Relaxed structures: P-62m Pd2Si(0001) on P-3m1 PtSe2(0001)

1 cell of Pd2Si(0001) on 3 of PtSe2(0001), with [11-20] along [1-100]; the film is strained by −0.1% and −0.1% in the plane and +0.2% along its normal. The learned potential PET-MAD placed the film on the substrate, for up to three pairs of terminations. DFT then relaxed up to 6 Å on each side of the interface, with the rest of the substrate held and the rest of the film rigid, and the same atoms of each slab alone.

The strained slab of P-62m Pd2Si(0001) alone (24 Pd and 12 Si atoms), relaxed in r2SCAN+rVV10:
36
Lattice="0 6.461 0 -5.5954 -3.2305 0 0 0 25.6" pbc="T T F"
Pd -5.594 -0.688 6.711
Pd -4.054 1.976 6.712
Pd -1.538 5.208 6.713
Si -3.729 -2.143 7.005
Si -1.862 1.089 7.01
Si -5.593 1.088 8.341
Pd -5.592 -2.85 8.432
Pd -3.41 -0.174 8.429
Pd -2.183 3.059 8.433
Pd -5.594 -0.608 10.153
Pd -4.123 1.936 10.154
Pd -1.47 5.17 10.151
Si -3.73 -2.142 10.269
Si -1.864 1.09 10.271
Pd -5.592 -2.828 11.912
Pd -3.394 -0.185 11.912
Si -5.594 1.089 11.913
Pd -2.201 3.049 11.912
Si -3.729 -2.144 13.662
Pd -5.592 -0.621 13.662
Si -1.863 1.09 13.661
Pd -4.114 1.944 13.662
Pd -1.481 5.173 13.662
Pd -3.385 -0.19 15.372
Pd -0.002 0.413 15.372
Si -5.594 1.089 15.387
Pd -2.207 3.04 15.373
Pd -5.592 -0.638 17.106
Pd -4.098 1.952 17.105
Pd -1.494 5.185 17.103
Si -3.728 -2.143 17.293
Si -1.863 1.091 17.296
Pd -5.593 -2.912 18.757
Pd -3.463 -0.143 18.757
Pd -2.129 3.092 18.754
Si -5.593 1.09 18.884

The interface (24 Pd, 9 Pt, 18 Se and 12 Si atoms), relaxed in r2SCAN+rVV10:
63
Lattice="0 6.461 0 -5.5954 -3.2305 0 0 0 40.96" pbc="T T F"
Se -5.59 1.076 6.585
Se -1.86 1.076 6.585
Se -3.725 4.306 6.585
Pt -3.725 -0.001 7.891
Pt -5.59 3.23 7.891
Pt -1.86 3.23 7.891
Se -5.593 -1.078 9.177
Se -3.728 2.153 9.177
Se -1.863 5.383 9.177
Se -3.73 -2.154 11.877
Se -1.865 1.077 11.877
Se 0 4.307 11.877
Pt -3.73 0 13.179
Pt 0 0 13.179
Pt -1.865 3.231 13.179
Se -1.865 -1.077 14.482
Se -3.73 2.154 14.482
Se 0 2.154 14.482
Se -1.835 1.045 17.121
Se -5.586 1.09 17.122
Se -3.749 4.284 17.121
Pt -3.724 -0.013 18.406
Pt -1.859 3.216 18.385
Pt -5.588 3.217 18.471
Se -3.674 2.124 19.732
Se -0.005 2.191 19.733
Se -1.899 5.335 19.733
Pd -3.407 2.157 22.237
Pd -0.158 2.387 22.24
Pd -1.99 5.082 22.239
Si -5.584 3.209 22.366
Si -3.717 -0.023 23.45
Pd -4.091 -2.297 24.014
Pd -1.565 0.789 24.011
Pd -5.497 1.438 24.01
Si -1.851 3.206 23.977
Pd -3.342 2.021 25.748
Pd -0.083 2.51 25.744
Si -5.585 3.208 25.713
Pd -2.133 5.089 25.746
Si -3.719 -0.025 27.452
Pd -1.472 0.83 27.452
Pd -5.582 1.497 27.452
Si -1.853 3.208 27.451
Pd -4.104 4.062 27.452
Pd -5.582 -0.71 29.201
Pd -3.384 1.933 29.201
Si -5.585 3.208 29.202
Pd -2.191 5.167 29.201
Si -3.717 -0.023 30.876
Pd -1.465 0.829 30.943
Pd -5.582 1.503 30.943
Si -1.854 3.21 30.868
Pd -4.11 4.06 30.944
Pd -5.589 -0.74 32.663
Pd -3.407 1.953 32.663
Pd -2.162 5.177 32.661
Si -5.584 3.206 32.769
Si -3.719 -0.025 34.107
Si -1.855 3.207 34.118
Pd -1.53 0.862 34.395
Pd -5.584 1.429 34.397
Pd -4.047 4.096 34.396

The strained slab of P-62m Pd2Si(0001) alone (24 Pd and 12 Si atoms), relaxed in r2SCAN+rVV10:
36
Lattice="0 6.461 0 -5.5954 -3.2305 0 0 0 25.6" pbc="T T F"
Si -5.579 3.201 6.732
Pd -5.581 -0.795 6.837
Pd -3.439 1.965 6.838
Pd -2.121 5.199 6.837
Si -3.715 -0.03 8.299
Si -1.849 3.201 8.3
Pd -1.479 0.833 8.49
Pd -5.576 1.471 8.489
Pd -4.081 4.063 8.49
Pd -5.581 -0.719 10.231
Pd -3.374 1.926 10.228
Si -5.578 3.199 10.2
Pd -2.183 5.157 10.23
Si -3.712 -0.033 11.938
Pd -1.464 0.823 11.939
Pd -5.575 1.489 11.938
Si -1.846 3.2 11.937
Pd -4.097 4.054 11.938
Pd -5.575 -0.718 13.688
Pd -3.377 1.925 13.688
Si -5.577 3.2 13.688
Pd -2.184 5.159 13.688
Si -3.71 -0.031 15.363
Pd -1.458 0.821 15.43
Pd -5.575 1.495 15.43
Si -1.847 3.202 15.354
Pd -4.102 4.052 15.43
Pd -5.582 -0.748 17.15
Pd -3.4 1.946 17.149
Pd -2.155 5.169 17.147
Si -5.577 3.198 17.256
Si -3.712 -0.032 18.593
Si -1.847 3.2 18.605
Pd -1.523 0.854 18.881
Pd -5.576 1.421 18.883
Pd -4.04 4.088 18.883
